Relaxed structures from a DFT study of Si on W's site in free-standing monolayer 2H-WSe2

They can include metastable forms and reference structures, such as a clean host or a free molecule. Learned potentials proposed many of the starting structures, and made any amorphous part.

A slab (Se72SiW35, charge -2), relaxed in HSE06:
108
Lattice="19.7233 0 0 -9.8616 17.0809 0 0 0 19" pbc="T T F"
Se 3.303 1.907 7.839
Se 6.582 1.892 7.843
Se 9.862 1.895 7.839
Se 13.142 1.892 7.844
Se 16.422 1.906 7.841
Se 8.218 4.744 7.84
Se 11.506 4.744 7.84
Se -1.647 4.779 7.817
Se 1.648 4.779 7.817
Se 4.931 4.754 7.843
Se 14.794 4.753 7.844
Se -3.286 7.602 7.835
Se 0 7.6 7.845
Se 3.286 7.602 7.835
Se 6.573 7.593 7.839
Se 9.862 7.592 7.84
Se 13.151 7.592 7.839
Se -4.921 10.434 7.835
Se -1.64 10.441 7.835
Se 1.64 10.441 7.835
Se 4.921 10.433 7.835
Se 8.21 10.435 7.844
Se 11.514 10.435 7.844
Se -6.546 13.265 7.817
Se -3.28 13.281 7.845
Se 0 13.28 7.835
Se 3.279 13.28 7.845
Se 6.546 13.265 7.817
Se 9.862 13.267 7.84
Se -4.9 16.118 7.817
Se -1.635 16.126 7.835
Se 1.634 16.125 7.836
Se 4.898 16.117 7.817
Se -0.001 1.894 7.941
Se -8.222 16.133 7.939
Se 8.218 16.132 7.939
Si -0.001 0 9.499
W 3.392 0.017 9.499
W 16.33 0.015 9.5
W 8.224 2.846 9.499
W 11.5 2.846 9.5
W 14.787 2.85 9.5
W 1.711 2.929 9.5
W 4.937 2.85 9.499
W 18.014 2.931 9.501
W -3.275 5.718 9.5
W 0 5.7 9.5
W 3.276 5.717 9.499
W 6.577 5.699 9.499
W 9.862 5.693 9.499
W 13.148 5.698 9.5
W -4.927 8.543 9.5
W 4.927 8.543 9.5
W 8.215 8.536 9.499
W 11.509 8.536 9.499
W -1.647 8.552 9.5
W 1.647 8.551 9.5
W -6.548 11.386 9.5
W -3.279 11.379 9.5
W 0 11.387 9.5
W 3.279 11.379 9.5
W 6.548 11.385 9.5
W 9.862 11.38 9.5
W 8.18 14.134 9.5
W 11.544 14.135 9.5
W -4.926 14.231 9.5
W -1.633 14.231 9.5
W 1.632 14.231 9.5
W 4.925 14.23 9.5
W -3.273 17.059 9.499
W 0 17.076 9.5
W 3.272 17.058 9.5
Se 0 1.896 11.061
Se -8.221 16.134 11.058
Se 8.22 16.133 11.059
Se 3.304 1.907 11.16
Se 6.582 1.893 11.155
Se 9.862 1.895 11.16
Se 13.142 1.893 11.156
Se 16.422 1.906 11.159
Se 8.218 4.744 11.159
Se 11.506 4.744 11.159
Se -1.647 4.78 11.183
Se 1.648 4.779 11.182
Se 4.931 4.754 11.155
Se 14.794 4.753 11.156
Se -3.286 7.603 11.164
Se 0 7.601 11.155
Se 3.286 7.602 11.164
Se 6.573 7.593 11.16
Se 9.862 7.592 11.159
Se 13.151 7.593 11.16
Se -4.921 10.434 11.164
Se -1.64 10.441 11.164
Se 1.639 10.441 11.164
Se 4.921 10.433 11.164
Se 8.21 10.434 11.155
Se 11.514 10.435 11.155
Se -6.546 13.265 11.183
Se -3.28 13.281 11.155
Se -0.001 13.28 11.164
Se 3.279 13.28 11.155
Se 6.547 13.265 11.182
Se 9.862 13.267 11.16
Se -4.901 16.118 11.182
Se -1.635 16.126 11.164
Se 1.634 16.125 11.164
Se 4.898 16.117 11.183

A slab (Se72SiW35, charge +1, net moment 1 μB), relaxed in rev-vdW-DF2:
108
Lattice="19.8263 0 0 -9.9132 17.1701 0 0 0 19" pbc="T T F"
Se 0.043 2.083 7.619
Se 8.133 16.092 7.619
Se 16.456 1.946 7.669
Se -1.675 4.826 7.735
Se 1.679 4.847 7.739
Se 6.557 13.293 7.74
Se 4.898 16.208 7.736
Se 6.605 1.896 7.849
Se 9.896 1.909 7.814
Se 13.178 1.914 7.774
Se 4.966 4.756 7.826
Se 8.257 4.766 7.828
Se 11.549 4.779 7.803
Se 14.844 4.801 7.774
Se 3.314 7.642 7.81
Se 6.613 7.628 7.816
Se 9.914 7.637 7.829
Se 13.208 7.646 7.814
Se -3.318 7.657 7.793
Se -0.005 7.66 7.792
Se -4.962 10.506 7.843
Se -1.661 10.508 7.817
Se 1.643 10.498 7.802
Se 4.952 10.479 7.81
Se 8.277 10.491 7.826
Se 3.278 13.345 7.793
Se -0.017 13.355 7.817
Se -1.666 16.214 7.843
Se 1.624 16.215 7.793
Se 3.32 1.835 7.89
Se 11.574 10.502 7.85
Se -6.596 13.382 7.886
Se -3.319 13.363 7.87
Se 9.984 13.375 7.889
Se -4.974 16.192 7.885
Se -8.412 16.303 8.207
Si 19.265 0.326 9.09
W 16.472 0.049 9.356
W 14.857 2.869 9.428
W 18.107 2.883 9.357
W 1.689 2.985 9.435
W 0.003 5.725 9.445
W 8.175 14.216 9.436
W 4.957 14.305 9.445
W 9.919 0.005 9.5
W 13.206 -0.001 9.455
W 4.962 2.864 9.53
W 8.263 2.859 9.514
W 11.557 2.869 9.482
W -3.31 5.735 9.455
W 3.299 5.728 9.487
W 6.606 5.73 9.507
W 9.913 5.724 9.503
W 13.207 5.728 9.482
W -1.661 8.588 9.484
W 1.651 8.594 9.484
W 4.962 8.582 9.496
W 8.254 8.584 9.507
W 11.569 8.585 9.515
W 14.868 8.578 9.501
W -6.599 11.445 9.548
W -3.297 11.436 9.525
W 0.001 11.446 9.498
W 3.297 11.443 9.484
W 6.602 11.449 9.488
W 9.914 11.44 9.531
W -1.639 14.307 9.525
W 1.646 14.314 9.484
W -3.298 17.163 9.547
W -4.951 14.306 9.588
W -8.165 14.241 9.668
W -6.503 17.118 9.669
Se 0.06 1.815 10.929
Se 8.375 16.213 10.929
Se 13.23 1.91 11.136
Se 16.527 1.905 11.086
Se -1.653 4.728 11.104
Se 14.874 4.758 11.136
Se -0.007 7.62 11.149
Se 3.311 13.367 11.149
Se 4.994 16.239 11.104
Se 3.274 1.947 11.208
Se 6.621 1.919 11.212
Se 9.929 1.912 11.184
Se 1.632 4.809 11.171
Se 4.95 4.788 11.19
Se 8.263 4.775 11.188
Se 11.571 4.766 11.175
Se -3.299 7.611 11.167
Se 3.299 7.636 11.17
Se 6.603 7.634 11.191
Se 9.909 7.627 11.189
Se 13.222 7.615 11.185
Se -4.939 10.46 11.206
Se -1.636 10.476 11.188
Se 1.655 10.491 11.176
Se 4.949 10.495 11.171
Se 8.241 10.489 11.191
Se 11.562 10.476 11.213
Se -3.262 13.331 11.224
Se 0.023 13.35 11.188
Se 6.566 13.353 11.171
Se 9.864 13.36 11.209
Se -1.615 16.218 11.205
Se 1.673 16.222 11.167
Se -6.532 13.277 11.312
Se -4.849 16.189 11.312
Se -8.091 16.118 11.381

A slab (Se72SiW35, net moment 2 μB), relaxed in rev-vdW-DF2:
108
Lattice="19.8263 0 0 -9.9132 17.1701 0 0 0 19" pbc="T T F"
Se 0.037 2.07 7.633
Se 8.139 16.103 7.633
Se 16.466 1.94 7.677
Se -1.672 4.826 7.727
Se 1.679 4.84 7.737
Se 6.562 13.297 7.737
Se 4.898 16.205 7.727
Se 6.606 1.893 7.836
Se 9.895 1.907 7.804
Se 13.181 1.913 7.765
Se 4.963 4.757 7.817
Se 8.256 4.766 7.816
Se 11.55 4.778 7.793
Se 14.848 4.798 7.765
Se 3.314 7.642 7.798
Se 6.612 7.629 7.806
Se 9.913 7.637 7.816
Se 13.209 7.647 7.804
Se -3.316 7.656 7.783
Se -0.003 7.657 7.784
Se -4.959 10.508 7.827
Se -1.66 10.507 7.806
Se 1.645 10.497 7.792
Se 4.952 10.479 7.798
Se 8.276 10.493 7.817
Se 11.577 10.503 7.836
Se 3.281 13.345 7.783
Se -0.016 13.354 7.806
Se -1.667 16.211 7.827
Se 1.625 16.213 7.783
Se 3.327 1.842 7.869
Se -6.603 13.384 7.88
Se -3.317 13.362 7.852
Se 9.981 13.368 7.869
Se -4.98 16.196 7.88
Se -8.434 16.316 8.21
Si 19.262 0.326 9.139
W 16.459 0.035 9.361
W 14.856 2.869 9.42
W 18.113 2.899 9.361
W 1.701 2.972 9.428
W -3.307 5.735 9.445
W 0 5.725 9.438
W 8.19 14.212 9.428
W 4.955 14.307 9.438
W 3.293 17.167 9.445
W 9.917 0.001 9.488
W 4.965 2.862 9.517
W 8.261 2.86 9.501
W 11.557 2.867 9.469
W 3.298 5.736 9.478
W 6.607 5.729 9.494
W 9.912 5.724 9.489
W 13.209 5.728 9.469
W -4.955 8.582 9.488
W -1.659 8.589 9.472
W 1.653 8.593 9.473
W 4.959 8.584 9.485
W 8.255 8.584 9.494
W 11.567 8.586 9.501
W -6.594 11.441 9.532
W -3.296 11.438 9.511
W 0.003 11.445 9.486
W 3.298 11.442 9.473
W 6.595 11.447 9.478
W 9.917 11.439 9.517
W -1.641 14.306 9.511
W 1.645 14.312 9.472
W -3.292 17.16 9.532
W -4.942 14.3 9.572
W -8.19 14.252 9.65
W -6.525 17.137 9.65
Se 0.048 1.83 10.94
Se 8.353 16.214 10.939
Se 13.229 1.909 11.124
Se 16.525 1.906 11.078
Se -1.654 4.738 11.104
Se 14.874 4.759 11.124
Se -0.006 7.621 11.138
Se 3.31 13.365 11.138
Se 4.983 16.233 11.104
Se 6.622 1.916 11.199
Se 9.927 1.91 11.169
Se 3.282 1.955 11.198
Se 1.633 4.804 11.158
Se 4.95 4.787 11.176
Se 8.262 4.774 11.175
Se 11.571 4.766 11.16
Se -3.298 7.614 11.154
Se 3.299 7.638 11.161
Se 6.604 7.634 11.176
Se 9.91 7.628 11.175
Se 13.222 7.618 11.169
Se -4.937 10.463 11.193
Se -1.636 10.477 11.174
Se 1.656 10.491 11.163
Se 4.948 10.494 11.161
Se 8.242 10.489 11.175
Se 11.565 10.477 11.199
Se -3.263 13.33 11.212
Se 0.022 13.348 11.174
Se 6.57 13.354 11.158
Se 9.861 13.35 11.198
Se -1.617 16.214 11.193
Se 1.67 16.22 11.154
Se -6.54 13.284 11.285
Se -4.861 16.192 11.285
Se -8.105 16.126 11.367

A slab (Se72SiW35, charge -1, net moment 1 μB), relaxed in rev-vdW-DF2:
108
Lattice="19.8263 0 0 -9.9132 17.1701 0 0 0 19" pbc="T T F"
Se 0.038 2.092 7.643
Se 8.169 16.106 7.642
Se 16.481 1.931 7.684
Se -1.67 4.839 7.722
Se 1.676 4.859 7.726
Se 6.574 13.299 7.734
Se 4.916 16.204 7.723
Se 6.596 1.892 7.829
Se 9.896 1.904 7.797
Se 13.191 1.909 7.763
Se 4.954 4.752 7.811
Se 8.252 4.761 7.808
Se 11.553 4.773 7.787
Se 14.854 4.794 7.761
Se 3.312 7.648 7.79
Se 6.607 7.623 7.798
Se 9.913 7.63 7.802
Se 13.213 7.643 7.796
Se -3.315 7.661 7.777
Se -0.004 7.667 7.776
Se -4.957 10.507 7.813
Se -1.659 10.512 7.798
Se 1.644 10.502 7.785
Se 4.947 10.48 7.783
Se 8.265 10.482 7.802
Se 11.581 10.493 7.824
Se 3.287 13.346 7.777
Se 9.979 13.334 7.818
Se -3.318 13.361 7.842
Se -0.014 13.357 7.798
Se -1.666 16.21 7.82
Se 1.635 16.213 7.78
Se 3.304 1.832 7.88
Se -6.603 13.375 7.867
Se -4.988 16.196 7.866
Se -8.459 16.305 8.207
Si 19.3 0.332 9.157
W 16.478 0.02 9.364
W 14.865 2.868 9.417
W 18.117 2.924 9.363
W 1.686 3.007 9.428
W -3.306 5.743 9.44
W 0.001 5.743 9.434
W 8.229 14.202 9.416
W 4.96 14.306 9.431
W 3.306 17.163 9.441
W 4.955 2.858 9.511
W 8.258 2.855 9.492
W 11.559 2.861 9.463
W 3.294 5.745 9.471
W 6.601 5.723 9.485
W 9.91 5.72 9.479
W 13.213 5.724 9.462
W -4.955 8.587 9.479
W -1.659 8.597 9.466
W 1.652 8.6 9.466
W 4.956 8.589 9.475
W 8.255 8.575 9.48
W 11.565 8.577 9.488
W -6.586 11.439 9.516
W -3.299 11.438 9.501
W 3.3 11.442 9.464
W 6.584 11.439 9.464
W 9.912 11.433 9.492
W 0.002 11.45 9.478
W -1.641 14.303 9.502
W 1.649 14.309 9.466
W -3.297 17.156 9.52
W 0.006 17.168 9.479
W 11.583 14.226 9.6
W -4.942 14.303 9.558
W -6.538 17.108 9.648
Se 0.041 1.879 10.944
Se 8.403 16.207 10.925
Se 13.235 1.906 11.118
Se 16.535 1.902 11.073
Se -1.654 4.758 11.104
Se 11.571 4.763 11.149
Se 14.878 4.759 11.119
Se -3.3 7.622 11.147
Se -0.007 7.635 11.133
Se 3.317 13.364 11.129
Se 6.586 13.352 11.137
Se 1.676 16.218 11.145
Se 4.997 16.226 11.103
Se 3.264 1.945 11.182
Se 6.614 1.911 11.187
Se 9.926 1.907 11.159
Se 1.633 4.827 11.162
Se 4.944 4.784 11.167
Se 8.259 4.77 11.163
Se 3.3 7.646 11.153
Se 6.602 7.631 11.162
Se 9.908 7.624 11.163
Se 13.222 7.618 11.157
Se -4.942 10.469 11.185
Se -1.638 10.484 11.165
Se 1.656 10.497 11.155
Se 4.948 10.495 11.154
Se 8.241 10.483 11.156
Se 11.561 10.476 11.177
Se -3.27 13.331 11.2
Se 9.864 13.321 11.183
Se 0.021 13.352 11.166
Se -1.62 16.213 11.18
Se -6.572 13.304 11.252
Se -4.865 16.185 11.275
Se -8.12 16.128 11.358

A slab (Se72SiW35, charge -2), relaxed in rev-vdW-DF2:
108
Lattice="19.8263 0 0 -9.9132 17.1701 0 0 0 19" pbc="T T F"
Se 0.046 2.063 7.648
Se 8.149 16.096 7.647
Se 16.497 1.923 7.687
Se -1.662 4.827 7.709
Se 1.679 4.842 7.717
Se 6.56 13.294 7.717
Se 4.903 16.196 7.709
Se 3.334 1.848 7.82
Se 6.608 1.891 7.809
Se 9.902 1.903 7.782
Se 13.198 1.906 7.75
Se 4.957 4.764 7.789
Se 8.257 4.765 7.788
Se 11.559 4.773 7.774
Se 14.862 4.789 7.75
Se 3.31 7.649 7.769
Se 6.609 7.63 7.782
Se 9.915 7.636 7.788
Se 13.216 7.644 7.782
Se -3.31 7.654 7.766
Se -0.001 7.659 7.763
Se -4.955 10.507 7.798
Se -1.659 10.508 7.782
Se 1.641 10.499 7.77
Se 4.944 10.479 7.769
Se 8.266 10.494 7.789
Se 11.579 10.501 7.809
Se 3.28 13.341 7.763
Se -6.607 13.383 7.849
Se -3.316 13.361 7.823
Se -0.016 13.353 7.782
Se 9.98 13.358 7.82
Se -4.981 16.2 7.849
Se -1.664 16.207 7.797
Se 1.631 16.21 7.766
Se -8.469 16.336 8.212
Si 19.299 0.303 9.185
W 16.453 -0.001 9.361
W -1.686 2.924 9.361
W 11.565 2.86 9.447
W 14.869 2.863 9.407
W 1.72 2.972 9.408
W -3.296 5.735 9.429
W 0.002 5.736 9.42
W 13.219 5.725 9.448
W 1.655 8.597 9.45
W 3.295 11.438 9.45
W 8.2 14.193 9.408
W 4.948 14.301 9.419
W 3.299 17.157 9.429
W 4.958 2.862 9.48
W 8.265 2.86 9.472
W 6.608 5.727 9.464
W 9.913 5.723 9.462
W 3.293 5.754 9.451
W -4.951 8.586 9.463
W -1.654 8.594 9.451
W 4.951 8.588 9.458
W 8.257 8.583 9.464
W 11.569 8.582 9.472
W -6.584 11.444 9.497
W -3.296 11.44 9.484
W 0 11.447 9.463
W 6.577 11.441 9.451
W 9.913 11.445 9.48
W -4.943 14.3 9.538
W -1.641 14.305 9.484
W 1.644 14.306 9.451
W -3.29 17.15 9.496
W 0.002 17.164 9.463
W -8.225 14.25 9.597
W -6.54 17.168 9.597
Se 0.063 1.846 10.929
Se 8.346 16.191 10.93
Se 9.926 1.907 11.14
Se 13.237 1.903 11.104
Se 16.542 1.896 11.058
Se -1.643 4.754 11.1
Se 1.64 4.809 11.134
Se 4.949 4.786 11.141
Se 8.261 4.772 11.144
Se 11.574 4.764 11.131
Se 14.883 4.756 11.105
Se -3.296 7.619 11.13
Se -0.001 7.628 11.117
Se 3.299 7.643 11.139
Se 6.603 7.634 11.142
Se 9.911 7.629 11.145
Se 13.225 7.621 11.141
Se 1.652 10.493 11.139
Se 4.943 10.491 11.139
Se 8.242 10.491 11.141
Se 0.016 13.349 11.15
Se 6.569 13.344 11.133
Se 3.307 13.357 11.117
Se 1.668 16.215 11.13
Se 4.975 16.216 11.099
Se 6.615 1.913 11.16
Se 3.292 1.955 11.164
Se -4.941 10.473 11.165
Se -1.639 10.482 11.15
Se 11.564 10.484 11.16
Se -6.565 13.309 11.237
Se -3.272 13.336 11.181
Se 9.866 13.341 11.165
Se -4.895 16.201 11.237
Se -1.627 16.213 11.165
Se -8.12 16.135 11.353
